Relaxed structures: SrGeF6

In SrGeF6, every Sr atom was replaced by Ca or Ba. Each began in the structure of SrGeF6, and the atoms and the lattice relaxed within its symmetry.

SrGeF6 (R-3), relaxed in HSE06 (our DFT code):
{"group": "R-3", "cell": {"a": 5.859, "c": 14.595}, "sites": [["F", "18f", 0.0512, 0.5814, 0.2378], ["Ge", "3b", 0, 0, 0.5], ["Sr", "3a", 0, 0, 0]]}

SrGeF6 (R-3), relaxed in HSEsol+SOC (our DFT code):
{"group": "R-3", "cell": {"a": 5.753, "c": 14.464}, "sites": [["F", "18f", 0.0517, 0.5958, 0.238], ["Ge", "3b", 0, 0, 0.5], ["Sr", "3a", 0, 0, 0]]}

CaGeF6 (R-3), relaxed in r2SCAN (our DFT code):
{"group": "R-3", "cell": {"a": 5.295, "c": 14.167}, "sites": [["Ca", "3a", 0, 0, 0], ["F", "18f", 0.0281, 0.738, 0.5736], ["Ge", "3b", 0, 0, 0.5]]}

CaGeF6 (R-3), relaxed in HSE06 (our DFT code):
{"group": "R-3", "cell": {"a": 5.652, "c": 14.047}, "sites": [["Ca", "3a", 0, 0, 0], ["F", "18f", 0.0394, 0.5709, 0.2405], ["Ge", "3b", 0, 0, 0.5]]}

CaGeF6 (R-3), relaxed in HSEsol+SOC (our DFT code):
{"group": "R-3", "cell": {"a": 5.55, "c": 13.927}, "sites": [["Ca", "3a", 0, 0, 0], ["F", "18f", 0.0396, 0.5854, 0.2407], ["Ge", "3b", 0, 0, 0.5]]}

BaGeF6 (R-3), relaxed in optPBE-vdW (VASP):
{"group": "R-3", "cell": {"a": 5.363, "c": 14.95}, "sites": [["Ba", "3a", 0, 0, 0], ["F", "18f", 0.0237, 0.587, 0.0953], ["Ge", "3b", 0, 0, 0.5]]}

BaGeF6 (R-3), relaxed in r2SCAN (our DFT code):
{"group": "R-3", "cell": {"a": 5.313, "c": 14.755}, "sites": [["Ba", "3a", 0, 0, 0], ["F", "18f", 0.0258, 0.4419, 0.0957], ["Ge", "3b", 0, 0, 0.5]]}

BaGeF6 (R-3), relaxed in HSE06 (our DFT code):
{"group": "R-3", "cell": {"a": 5.816, "c": 15.174}, "sites": [["Ba", "3a", 0, 0, 0], ["F", "18f", 0.0161, 0.7558, 0.5686], ["Ge", "3b", 0, 0, 0.5]]}

BaGeF6 (R-3), relaxed in HSEsol+SOC (our DFT code):
{"group": "R-3", "cell": {"a": 5.413, "c": 14.967}, "sites": [["Ba", "3a", 0, 0, 0], ["F", "18f", 0.0442, 0.7559, 0.4305], ["Ge", "3b", 0, 0, 0.5]]}

CaGeF6 (R-3), held on the lattice of SrGeF6, relaxed in PBEsol (our DFT code):
{"group": "R-3", "cell": {"a": 5.655, "c": 14.571}, "sites": [["Ca", "3a", 0, 0, 0], ["F", "18f", 0.0328, 0.4984, 0.2391], ["Ge", "3b", 0, 0, 0.5]]}

CaGeF6 (R-3), held on the lattice of SrGeF6, relaxed in optPBE-vdW (VASP) (doubtful: it relaxed to a cell whose proportions differ from the given one's by over 8%):
{"group": "R-3", "cell": {"a": 5.278, "c": 14.877}, "sites": [["Ca", "3a", 0, 0, 0], ["F", "18f", 0.0228, 0.2932, 0.5723], ["Ge", "3b", 0, 0, 0.5]]}

CaGeF6 (R-3), held on the lattice of SrGeF6, relaxed in r2SCAN (our DFT code):
{"group": "R-3", "cell": {"a": 5.301, "c": 14.748}, "sites": [["Ca", "3a", 0, 0, 0], ["F", "18f", 0.0372, 0.6205, 0.2381], ["Ge", "3b", 0, 0, 0.5]]}
